Relaxed point defects in Y2SiO5 (C2/c)

Each is one defect in a periodic cell, named by the atoms that it adds and removes. Nearby atoms may have rearranged, and its site needn't be the most stable one. Unless it was free, the lattice is the bulk crystal's, which may come from another functional.

Bi in place of one Si atom (BiO60Si11Y24, charge +1), relaxed in HSE06:
96
Lattice="-5.5571 0 8.8217 -7.2155 10.1085 -0.0011 -7.2155 -10.1085 -0.0011" pbc="T T T"
Y -8.021 -8.519 0.266
Y -7.986 -1.673 0.267
Y -7.882 5.008 0.315
O -3.376 -2.931 0.588
O -10.404 0.415 0.56
O -3.203 3.806 0.563
O -8.015 -3.903 0.92
O -7.902 2.752 0.91
O -8.122 9.406 0.875
O -6.917 -6.755 1.16
O -6.698 -0.027 1.214
Y -9.97 2.509 1.333
O -6.676 6.761 1.263
Y -10.141 -4.202 1.448
Y -3.034 -0.868 1.447
O -12.523 -0.898 1.548
O -9.878 4.791 1.499
O -5.271 -4.527 1.606
O -10 -1.95 1.589
O -2.75 1.387 1.573
O -5.208 2.378 1.566
Si -10.941 -0.61 1.714
Si -3.648 2.747 1.71
Si -10.927 6.04 1.697
Si -6.328 -0.574 2.706
Si -6.263 6.102 2.698
O -11.926 -4.401 2.842
O -11.548 2.524 2.848
O -7.255 4.807 2.772
O -7.386 -1.815 2.867
O -4.808 -1.092 2.85
Y -14.374 -1.016 2.93
O -14.714 1.223 2.865
Bi -13.47 2.76 2.945
Y -7.034 -3.99 2.971
Y -6.933 2.598 2.99
O -10.473 -6.788 3.176
O -10.545 -0.028 3.185
O -10.536 6.61 3.172
O -9.176 -3.989 3.489
O -9.047 2.73 3.492
O -9.279 9.348 3.49
O -6.65 0.536 3.835
O -13.945 -2.996 3.876
O -6.991 -5.939 4.103
Y -9.355 -1.74 4.107
Y -9.227 5.01 4.096
Y -9.416 -8.567 4.152
Y -10.69 -5.039 4.714
Y -10.543 1.752 4.723
Y -10.816 8.353 4.71
O -5.869 -3.685 4.944
O -13.365 -0.537 4.897
O -5.94 2.94 4.981
O -10.837 -2.763 5.337
O -10.765 4.024 5.332
O -10.862 -9.571 5.358
O -12.857 2.011 5.358
O -9.42 -0.015 5.622
O -9.44 6.778 5.634
O -9.535 -6.751 5.677
Y -12.957 -2.538 5.855
Si -13.707 0.68 5.921
Y -5.735 0.85 5.887
O -15.296 0.986 5.924
O -7.999 4.345 5.927
Y -12.869 4.356 5.938
O -12.691 -4.793 6.032
O -8.047 -2.471 5.951
Si -13.651 -6.118 6.116
Si -6.471 -2.739 6.128
O -5.562 -1.383 6.104
Si -9.072 -6.174 7.13
Si -16.282 -2.755 7.11
Si -9.082 0.567 7.098
O -10.07 1.889 7.173
O -10.046 -4.851 7.299
O -14.74 -2.275 7.264
O -17.314 -1.493 7.289
O -7.539 0.996 7.26
O -14.712 4.299 7.281
Y -9.832 -2.59 7.371
O -13.155 0.27 7.4
Y -17.031 0.767 7.392
Y -9.736 4.166 7.365
O -13.25 6.675 7.542
O -13.304 -6.722 7.58
O -11.957 -9.459 7.941
O -11.974 -2.682 7.915
O -11.889 3.972 7.898
O -16.63 -3.889 8.223
O -9.538 -0.492 8.232
O -16.688 2.832 8.261
Y -12.088 -4.987 8.511
Y -12.085 8.483 8.509
Y -11.941 1.712 8.583

Bi in place of one Si atom (BiO60Si11Y24, atomic moments summing to 0.9 μB), relaxed in HSE06:
96
Lattice="-5.5571 0 8.8217 -7.2155 10.1085 -0.0011 -7.2155 -10.1085 -0.0011" pbc="T T T"
Y -8.004 -8.494 0.281
Y -8.003 -1.65 0.264
Y -7.904 5.02 0.313
O -10.344 0.384 0.545
O -3.213 3.793 0.527
O -3.354 -2.954 0.589
O -8.029 -3.897 0.923
O -7.921 2.766 0.896
O -8.075 9.422 0.902
O -7.016 -6.659 1.055
O -6.708 -0.005 1.24
O -6.653 6.715 1.207
Y -10.152 -4.219 1.426
Y -9.998 2.481 1.36
O -9.987 -1.999 1.487
O -12.478 -0.936 1.532
Y -2.984 -0.875 1.469
O -2.759 1.38 1.547
O -5.228 2.391 1.534
O -5.293 -4.515 1.627
O -9.933 4.764 1.568
Si -10.894 -0.647 1.693
Si -3.66 2.737 1.681
Si -10.948 6.05 1.716
Si -6.315 -0.563 2.72
O -11.623 1.899 2.708
Si -6.273 6.142 2.683
O -11.943 -4.403 2.834
O -14.651 1.38 2.841
Bi -13.365 2.982 2.827
O -7.282 4.85 2.806
O -7.351 -1.824 2.898
O -4.782 -1.051 2.854
Y -7.08 -4.017 3.002
Y -14.286 -0.822 2.951
Y -6.958 2.598 2.96
O -10.472 -6.78 3.141
O -10.432 -0.173 3.184
O -10.537 6.656 3.167
O -9.215 -3.98 3.481
O -9.083 2.71 3.483
O -9.221 9.398 3.506
O -13.896 -2.882 3.815
O -6.641 0.55 3.851
Y -9.314 -8.487 4.144
Y -9.309 -1.779 4.15
Y -9.268 4.996 4.078
O -7.201 -5.946 4.209
Y -10.726 -5.044 4.693
Y -10.604 1.679 4.686
Y -10.78 8.408 4.713
O -5.864 -3.686 4.94
O -5.924 2.981 4.904
O -13.27 -0.454 4.955
O -10.825 3.989 5.265
O -10.817 -9.525 5.352
O -10.827 -2.79 5.354
O -9.453 6.762 5.613
O -9.591 -6.742 5.711
O -9.457 -0.027 5.656
Y -12.945 -2.511 5.841
O -12.737 2.003 5.778
Y -5.696 0.902 5.892
Y -12.934 4.315 5.932
O -8.027 4.32 5.894
O -12.737 -4.766 6.007
O -8.031 -2.471 5.971
O -15.258 1.01 5.962
Si -13.669 -6.114 6.057
Si -6.446 -2.727 6.121
O -5.546 -1.361 6.089
Si -13.677 0.678 6.052
Si -16.281 -2.778 7.088
Si -9.07 0.562 7.12
Si -9.115 -6.165 7.16
O -14.736 -2.319 7.227
O -10.048 1.885 7.224
O -10.087 -4.848 7.34
O -17.299 -1.501 7.262
O -7.519 0.971 7.253
Y -9.773 4.147 7.337
O -14.76 4.327 7.315
Y -9.837 -2.591 7.387
Y -17.017 0.764 7.394
O -13.286 -6.772 7.481
O -13.237 0.138 7.53
O -13.246 6.698 7.544
O -11.936 -9.457 7.946
O -11.976 -2.669 7.91
O -11.906 4.014 7.903
O -16.638 -3.913 8.193
O -9.5 -0.512 8.254
O -16.709 2.828 8.285
Y -12.147 -4.97 8.473
Y -11.981 1.725 8.531
Y -12.068 8.477 8.516

Bi in place of one Si atom (BiO60Si11Y24, charge -1), relaxed in HSE06:
96
Lattice="-5.5571 0 8.8217 -7.2155 10.1085 -0.0011 -7.2155 -10.1085 -0.0011" pbc="T T T"
Y -8.066 -8.42 0.254
Y -7.981 -1.663 0.279
Y -7.883 5.017 0.257
O -3.377 -2.91 0.589
O -10.456 0.458 0.591
O -3.181 3.845 0.599
O -8.078 -3.828 0.882
O -7.936 2.738 0.901
O -8.119 9.423 0.874
O -7.326 -6.437 1.179
O -6.702 -0.038 1.246
O -6.658 6.724 1.221
Y -10.163 -4.166 1.449
Y -3.019 -0.853 1.433
O -5.205 2.375 1.446
O -9.841 4.824 1.427
O -5.274 -4.543 1.479
O -2.756 1.397 1.515
Y -9.982 2.531 1.477
O -12.536 -0.919 1.557
O -10.002 -1.894 1.683
Si -10.973 -0.57 1.743
Si -3.659 2.744 1.691
Si -10.94 6.025 1.661
Bi -13.183 2.611 2.398
Si -6.318 -0.636 2.717
Si -6.287 6.114 2.688
O -11.945 -4.408 2.839
O -4.776 -1.096 2.832
O -7.27 4.814 2.797
Y -7.064 -4.273 2.931
O -7.331 -1.913 2.89
Y -14.379 -0.894 2.947
O -14.733 1.246 2.943
Y -6.866 2.574 2.941
O -10.553 -6.844 3.193
O -10.621 0.091 3.191
O -11.239 3.174 3.155
O -10.613 6.543 3.17
O -9.189 -4.058 3.492
O -9.285 9.325 3.48
O -8.878 2.635 3.594
O -13.915 -2.932 3.835
O -6.621 0.495 3.84
O -13.925 3.862 3.885
Y -9.319 -1.742 4.098
Y -9.344 4.881 4.06
Y -9.293 -8.502 4.153
Y -10.73 -5.061 4.707
Y -10.798 8.363 4.685
Y -10.536 1.814 4.774
O -5.914 2.949 4.92
O -6.021 -3.813 4.964
O -13.34 -0.508 4.966
O -10.836 -2.761 5.307
O -10.819 -9.547 5.361
O -10.721 4.028 5.497
O -9.428 -0.016 5.619
O -9.477 6.775 5.628
O -9.529 -6.745 5.687
Y -12.97 -2.534 5.838
Y -12.903 4.184 5.803
O -8.077 -2.432 5.95
Y -5.698 0.857 5.871
O -12.67 1.902 5.888
O -8.014 4.334 5.933
O -12.723 -4.789 6
O -5.553 -1.422 6.011
O -15.256 1.011 6.006
Si -13.668 -6.132 6.053
Si -6.504 -2.763 6.107
Si -13.688 0.621 6.077
Si -9.073 -6.156 7.142
Si -16.305 -2.753 7.096
Si -9.066 0.553 7.094
O -14.754 -2.32 7.246
O -10.012 1.891 7.222
O -14.715 4.338 7.222
O -10.072 -4.851 7.278
O -17.31 -1.47 7.294
O -7.513 0.951 7.25
Y -9.845 -2.602 7.37
Y -17.037 0.799 7.403
Y -9.759 4.185 7.419
O -13.263 -6.788 7.476
O -13.273 0.072 7.559
O -13.316 6.773 7.581
O -11.983 -2.679 7.886
O -11.911 3.983 7.911
O -11.965 -9.431 7.952
O -16.667 -3.855 8.239
O -9.53 -0.516 8.216
O -16.664 2.864 8.298
Y -12.185 -4.963 8.474
Y -12.014 1.722 8.484
Y -12.105 8.496 8.517

Bi in place of one Si atom (BiO60Si11Y24, charge -2, atomic moments summing to 0.7 μB), relaxed in HSE06:
96
Lattice="-5.5571 0 8.8217 -7.2155 10.1085 -0.0011 -7.2155 -10.1085 -0.0011" pbc="T T T"
Y -7.953 -1.712 0.297
Y -7.865 5.025 0.252
Y -7.965 -8.39 0.383
O -3.339 -2.855 0.542
O -10.462 0.483 0.581
O -3.202 3.882 0.629
O -8.1 -3.898 0.864
O -7.967 2.739 0.907
O -8.109 9.355 0.871
O -6.688 -0.052 1.237
O -6.657 6.716 1.229
O -7.107 -6.454 1.313
O -9.842 4.883 1.285
Y -10.189 -4.142 1.445
Y -3.013 -0.825 1.409
O -2.814 1.407 1.436
Y -10.043 2.611 1.434
O -5.263 -4.38 1.464
O -5.246 2.411 1.456
O -12.519 -0.926 1.557
Si -10.91 6.085 1.619
O -9.986 -1.881 1.664
Si -10.956 -0.551 1.731
Si -3.691 2.751 1.684
Si -6.314 -0.66 2.706
O -14.896 1.242 2.701
Bi -13.024 2.401 2.694
Si -6.306 6.106 2.701
O -11.964 -4.42 2.849
O -7.324 -1.943 2.847
O -4.765 -1.096 2.826
O -7.294 4.81 2.813
Y -7.065 -4.429 2.898
Y -14.387 -0.886 2.931
Y -6.904 2.554 2.959
O -11.135 3.496 3.09
O -10.517 6.59 3.116
O -10.575 -6.869 3.196
O -10.588 0.087 3.183
O -9.196 -4.057 3.475
O -9.28 9.35 3.485
O -8.905 2.593 3.606
O -13.915 -2.92 3.837
O -6.632 0.462 3.837
O -14.025 3.8 3.999
Y -9.412 4.846 4.049
Y -9.284 -8.485 4.142
Y -9.282 -1.738 4.088
Y -10.729 -5.049 4.696
Y -10.784 8.37 4.665
Y -10.592 1.809 4.757
O -6.009 -3.833 4.925
O -13.352 -0.481 4.972
O -5.967 2.909 4.97
O -10.835 -2.738 5.287
O -10.828 -9.524 5.358
O -10.744 3.979 5.523
O -9.414 0.017 5.614
O -9.517 6.756 5.632
O -9.521 -6.716 5.653
Y -12.973 -2.538 5.843
Y -12.92 4.184 5.833
O -8.057 -2.441 5.936
Y -5.726 0.829 5.893
O -12.719 -4.805 5.976
O -5.539 -1.439 5.985
O -15.259 1.022 5.996
O -8.026 4.338 5.955
Si -13.682 -6.134 6.091
Si -6.482 -2.785 6.073
Si -13.7 0.61 6.125
O -12.678 1.898 6.077
Si -9.066 -6.137 7.109
Si -16.32 -2.768 7.09
Si -9.051 0.576 7.101
O -14.76 -2.373 7.244
O -10.014 1.898 7.238
O -14.712 4.348 7.213
O -10.063 -4.833 7.25
O -17.295 -1.459 7.275
O -7.498 0.953 7.295
Y -9.846 -2.582 7.354
Y -17.046 0.806 7.401
Y -9.758 4.171 7.431
O -13.279 -6.744 7.542
O -13.272 6.746 7.54
O -13.315 0.004 7.589
O -11.963 -9.459 7.945
O -11.978 -2.701 7.874
O -11.901 3.981 7.937
O -16.717 -3.845 8.245
O -9.548 -0.509 8.196
O -16.677 2.877 8.242
Y -12.134 -5.01 8.523
Y -12.042 1.715 8.485
Y -12.09 8.477 8.511

Bi in place of one Si atom (BiO60Si11Y24, charge -3), loosely relaxed in HSE06:
96
Lattice="-5.5571 0 8.8217 -7.2155 10.1085 -0.0011 -7.2155 -10.1085 -0.0011" pbc="T T T"
Y -7.935 5.018 0.224
Y -8.088 -1.594 0.267
Y -7.912 -8.326 0.364
O -3.448 3.807 0.488
O -3.25 -2.906 0.629
O -10.278 0.318 0.552
O -8.064 -3.654 0.876
O -7.894 2.76 0.92
O -8.019 9.492 0.872
O -6.663 6.68 1.158
O -6.731 -0.076 1.261
Y -10.06 -4.331 1.394
O -10.048 -2.074 1.42
Y -9.984 2.411 1.395
O -7.862 -6.047 1.467
O -5.33 -4.33 1.523
O -12.466 -0.936 1.502
Y -2.905 -0.79 1.458
O -2.694 1.461 1.486
O -5.234 2.259 1.576
O -10 4.751 1.575
Si -10.876 -0.701 1.698
Si -3.693 2.73 1.669
Si -10.964 6.093 1.712
Bi -13.075 3.117 2.218
Si -6.298 -0.641 2.735
O -14.502 1.495 2.684
Si -6.279 6.165 2.651
O -11.955 -4.4 2.793
O -4.72 -1.008 2.826
O -11.486 1.778 2.775
O -7.284 4.872 2.846
Y -14.224 -0.68 2.926
Y -7.216 -4.406 3.021
O -7.268 -1.929 3
Y -6.932 2.598 2.991
O -10.54 -6.728 3.116
O -10.396 -0.336 3.212
O -10.587 6.624 3.2
O -9.114 9.32 3.431
O -9.286 -3.981 3.487
O -9.023 2.707 3.507
O -13.846 -2.815 3.755
O -6.63 0.521 3.833
Y -8.91 -7.961 4.13
Y -9.308 4.97 4.065
Y -9.209 -1.838 4.188
O -7.608 -6.241 4.412
Y -10.801 -5.017 4.67
Y -10.595 1.655 4.661
Y -10.675 8.497 4.659
O -6.051 -3.889 4.976
O -13.253 -0.463 4.985
O -5.961 2.938 4.992
O -10.829 3.953 5.242
O -10.743 -9.491 5.318
O -10.803 -2.815 5.39
O -9.467 6.752 5.596
O -9.388 -0.001 5.664
Y -13.111 4.089 5.713
O -9.821 -6.693 5.844
Y -12.938 -2.512 5.822
O -5.51 -1.452 5.939
Y -5.639 0.834 5.861
O -15.183 1.093 5.946
O -12.61 1.902 5.898
O -8.043 4.313 5.937
O -12.776 -4.759 5.969
Si -13.689 -6.116 6.115
Si -6.451 -2.796 6.106
O -8.033 -2.458 6.059
Si -13.638 0.655 6.088
Si -16.285 -2.778 7.063
Si -9.011 0.6 7.128
Si -9.164 -6.115 7.223
O -14.746 -2.303 7.156
O -17.283 -1.483 7.232
Y -17.002 0.803 7.315
O -7.458 1.006 7.273
O -10.013 1.901 7.268
Y -9.888 4.182 7.284
O -14.808 4.414 7.274
O -10.116 -4.821 7.532
Y -9.85 -2.586 7.453
O -13.274 -6.665 7.581
O -13.278 0.129 7.58
O -13.234 6.784 7.583
O -11.995 3.981 7.841
O -11.907 -9.44 7.896
O -11.998 -2.608 7.864
O -16.628 -3.908 8.169
O -9.466 -0.487 8.251
O -16.551 2.774 8.277
Y -11.978 1.714 8.53
Y -12.056 8.507 8.512
Y -12.254 -4.865 8.583
